Relaxed structures from a DFT study of these cases:
- bulk polar (Pca21) Hf0.5Zr0.5O2; ordered alloy, at +2% biaxial strain in its (001) plane
- bulk bcc W; stress-free
- a shorted capacitor of polar (Pca21) Hf0.5Zr0.5O2 (001) between W(110) electrodes; 8 cation planes thick, ordered alloy, at +2% biaxial strain, bcc W strained to fit the film, abrupt single-domain model

They can include metastable forms, forms that only their symmetry keeps from distorting, and reference structures, such as a clean host or a free molecule. Many lattices were held, and may come from another functional. Learned potentials proposed many of the starting structures, and made any amorphous part.

A periodic stack of film and electrode (24 Hf, 96 O, 55 W and 24 Zr atoms), relaxed in r2SCAN+rVV10 with its third lattice vector free:
199
Lattice="5.3502 0 0 0.0046 15.4074 0 0.5552 3.1955 31.2507" pbc="T T T"
Zr 2.512 12.79 0.023
Hf 5.182 15.371 0.062
O 3.431 0.955 0.615
O 3.429 6.101 0.637
O 0.727 11.865 0.592
O 0.751 6.719 0.723
O 3.477 11.211 0.744
O 0.805 1.592 0.761
O 4.084 3.617 1.099
O 1.392 4.109 1.121
O 4.073 8.731 1.147
O 1.372 9.241 1.143
O 4.082 13.922 1.142
O 1.391 14.292 1.062
Hf 0.123 2.679 2.432
Zr 2.792 5.099 2.411
Hf 0.124 7.784 2.438
Hf 0.105 12.889 2.403
Zr 2.77 15.363 2.408
Zr 2.795 10.167 2.472
O 4.584 0.956 3.096
O 1.907 1.655 3.144
O 4.603 6.086 3.136
O 1.926 6.802 3.131
O 1.91 11.921 3.074
O 4.602 11.217 3.159
O 3.852 3.694 3.639
O 3.825 13.972 3.632
O 1.127 14.3 3.602
O 1.159 4.05 3.654
O 3.872 8.805 3.675
O 1.167 9.175 3.669
Zr 2.46 2.658 4.937
Hf 5.131 5.054 4.927
Hf 5.139 10.183 4.944
Zr 2.462 12.916 4.908
Hf 5.131 15.331 4.898
Zr 2.462 7.775 4.957
O 3.347 0.919 5.577
O 0.655 1.635 5.608
O 3.344 6.043 5.599
O 0.655 6.77 5.616
O 3.334 11.178 5.576
O 0.663 11.907 5.598
O 4.101 13.939 6.133
O 1.401 14.314 6.121
O 4.092 3.665 6.16
O 1.39 4.043 6.165
O 4.09 8.799 6.172
O 1.39 9.173 6.166
Hf 5.478 2.661 7.421
Zr 2.8 5.06 7.438
Hf 5.472 7.789 7.428
Zr 2.795 10.202 7.429
Hf 5.475 12.936 7.398
Zr 2.797 15.346 7.406
O 4.602 0.941 8.083
O 1.924 1.677 8.066
O 4.605 6.067 8.101
O 1.928 6.809 8.064
O 4.607 11.209 8.076
O 1.924 11.95 8.051
O 3.865 13.95 8.633
O 1.164 14.327 8.63
O 3.871 3.669 8.666
O 1.171 4.05 8.674
O 3.865 8.81 8.659
O 1.167 9.183 8.656
Zr 2.451 2.656 9.934
Hf 5.124 5.043 9.925
Zr 2.456 7.776 9.92
Hf 5.128 10.185 9.899
Zr 2.459 12.925 9.894
Hf 5.131 15.335 9.894
O 3.318 6.02 10.547
O 0.634 6.791 10.55
O 3.322 11.169 10.53
O 0.641 11.926 10.538
O 3.322 16.302 10.53
O 0.638 1.659 10.567
O 4.083 8.795 11.148
O 1.38 9.18 11.145
O 4.081 13.937 11.132
O 1.389 14.319 11.126
O 4.075 3.651 11.171
O 1.373 4.051 11.188
Hf 5.492 2.665 12.418
Zr 2.82 5.069 12.432
Hf 5.483 7.779 12.387
Zr 2.808 10.185 12.389
Hf 5.479 12.929 12.353
Zr 2.803 15.346 12.39
O 1.965 1.717 12.989
O 4.658 6.007 12.997
O 1.966 6.854 12.961
O 4.631 11.181 13.002
O 1.933 11.956 12.973
O 4.653 16.288 12.981
O 3.888 8.779 13.637
O 1.187 9.194 13.641
O 3.896 13.91 13.638
O 1.191 14.316 13.618
O 3.92 3.634 13.679
O 1.219 4.07 13.722
Hf 5.1 10.179 14.849
Zr 2.443 12.867 14.832
Hf 5.113 15.291 14.82
Zr 2.451 2.665 14.91
Hf 5.113 5.058 14.902
Zr 2.412 7.817 14.875
O 3.286 6.026 15.327
O 0.621 1.67 15.388
O 0.621 6.827 15.366
O 3.273 11.11 15.382
O 3.33 16.277 15.354
O 0.613 11.905 15.485
O 1.345 14.209 16.127
O 3.986 3.734 16.196
O 4.024 8.764 16.162
O 1.265 9.254 16.179
O 4.01 13.969 16.193
O 1.298 3.985 16.338
Hf 5.326 2.525 17.264
Zr 2.779 5.218 17.292
Hf 5.495 7.824 17.313
Hf 5.439 12.942 17.288
Zr 2.715 15.315 17.316
Zr 2.853 10.047 17.386
O 2.085 7.131 17.607
O 4.774 5.942 17.652
O 0.809 16.125 17.749
O 4.173 11.491 17.804
O 3.425 17.191 17.763
O 1.48 11.575 18.204
W 4.932 5.882 19.702
W 2.139 7.429 19.695
W 0.729 15.745 19.73
W 1.336 13.003 19.846
W 3.275 17.244 19.772
W 4.496 8.778 19.875
W 1.527 10.164 19.867
W 4.12 11.603 19.854
W 3.714 14.382 19.895
W 5.579 3.211 20.038
W 2.622 4.559 20.024
W 0.675 8.047 21.943
W 1.68 2.424 22.03
W 4.099 3.889 22.048
W 1.169 5.335 22.009
W 3.598 6.694 21.985
W 3.093 9.473 21.966
W 5.553 10.895 21.974
W 2.645 12.278 21.985
W 5.118 13.698 21.976
W 2.186 15.101 21.972
W 4.615 16.474 22.007
W 2.151 7.394 24.144
W 4.585 8.788 24.142
W 1.658 10.167 24.133
W 4.098 11.582 24.139
W 1.187 12.992 24.138
W 5.589 3.18 24.17
W 2.626 4.585 24.182
W 5.055 5.995 24.17
W 3.612 14.374 24.158
W 0.705 15.761 24.175
W 3.161 17.167 24.164
W 4.096 3.852 26.337
W 3.104 9.462 26.295
W 5.573 10.883 26.29
W 2.638 12.259 26.291
W 5.06 13.682 26.342
W 1.677 17.84 26.33
W 1.189 5.321 26.371
W 3.598 6.684 26.352
W 0.67 8.082 26.361
W 2.16 15.09 26.353
W 4.6 16.439 26.363
W 4.042 11.46 28.343
W 5.638 3.195 28.391
W 2.737 4.519 28.36
W 4.522 8.869 28.401
W 1.259 13.037 28.355
W 2.116 7.514 28.51
W 1.584 10.171 28.508
W 3.619 14.288 28.526
W 3.084 17.032 28.534
W 5.046 5.888 28.558
W 0.607 15.649 28.554
O 1.945 3.149 29.746
O 3.976 7.429 29.841
O 4.93 17.247 29.806
O 1.241 11.769 29.993
O 3.912 12.647 30.022
O 1.131 6.614 30.079
Zr 3.007 5.847 31.173
Hf 5.701 8.278 31.218
Zr 2.984 10.992 31.195
Hf 5.658 13.333 31.183
